Relaxed crystal structures

InI (Cmcm), relaxed in PBE:
{"group": "Cmcm", "cell": {"a": 4.871, "b": 13.048, "c": 4.93}, "sites": [["In", "4c", 0, 0.1059, 0.25], ["I", "4c", 0, 0.3563, 0.25]]}

InBr (Cmcm), relaxed in PBE:
{"group": "Cmcm", "cell": {"a": 4.624, "b": 12.655, "c": 4.676}, "sites": [["In", "4c", 0, 0.1111, 0.25], ["Br", "4c", 0, 0.3513, 0.25]]}

InCl (Cmcm), relaxed in PBE:
{"group": "Cmcm", "cell": {"a": 4.441, "b": 12.601, "c": 4.481}, "sites": [["In", "4c", 0, 0.1156, 0.25], ["Cl", "4c", 0, 0.3434, 0.25]]}

GaCl (Cmcm), relaxed in PBE:
{"group": "Cmcm", "cell": {"a": 4.265, "b": 11.557, "c": 4.247}, "sites": [["Ga", "4c", 0, 0.1162, 0.25], ["Cl", "4c", 0, 0.3467, 0.25]]}

BaTe (Cmcm), relaxed in PBE:
{"group": "Cmcm", "cell": {"a": 4.556, "b": 13.356, "c": 5.419}, "sites": [["Ba", "4c", 0, 0.1205, 0.25], ["Te", "4c", 0, 0.3804, 0.25]]}

InCl (Cmcm), relaxed in PBE:
{"group": "Cmcm", "cell": {"a": 6.478, "b": 6.531, "c": 6.423}, "sites": [["In", "4c", 0, 0.2455, 0.25], ["Cl", "4c", 0, 0.7113, 0.25]]}

InBr (Fm-3m), relaxed in PBE:
{"group": "Fm-3m", "cell": {"a": 6.703}, "sites": [["In", "4a", 0, 0, 0], ["Br", "4b", 0.5, 0.5, 0.5]]}

InCl (Fm-3m), relaxed in PBE:
{"group": "Fm-3m", "cell": {"a": 6.467}, "sites": [["In", "4a", 0, 0, 0], ["Cl", "4b", 0.5, 0.5, 0.5]]}

SnO (Cmcm), relaxed in PBE:
{"group": "Cmcm", "cell": {"a": 3.413, "b": 13.629, "c": 3.42}, "sites": [["Sn", "4c", 0, 0.1499, 0.25], ["O", "4c", 0, 0.3068, 0.25]]}

LaN (Cmcm), relaxed in PBE:
{"group": "Cmcm", "cell": {"a": 3.624, "b": 12.351, "c": 3.698}, "sites": [["La", "4c", 0, 0.1459, 0.25], ["N", "4c", 0, 0.3343, 0.25]]}

BaO (Cmcm), relaxed in PBE:
{"group": "Cmcm", "cell": {"a": 3.809, "b": 13.571, "c": 3.867}, "sites": [["Ba", "4c", 0, 0.1477, 0.25], ["O", "4c", 0, 0.3334, 0.25]]}

LaN (P63/mmc), relaxed in PBE:
{"group": "P6_3/mmc", "cell": {"a": 4.302, "c": 5.392}, "sites": [["La", "2c", "1/3", "2/3", 0.25], ["N", "2d", "1/3", "2/3", 0.75]]}

TlBr (Cmcm), relaxed in PBE:
{"group": "Cmcm", "cell": {"a": 4.541, "b": 13.001, "c": 4.979}, "sites": [["Tl", "4c", 0, 0.1201, 0.25], ["Br", "4c", 0, 0.3631, 0.25]]}
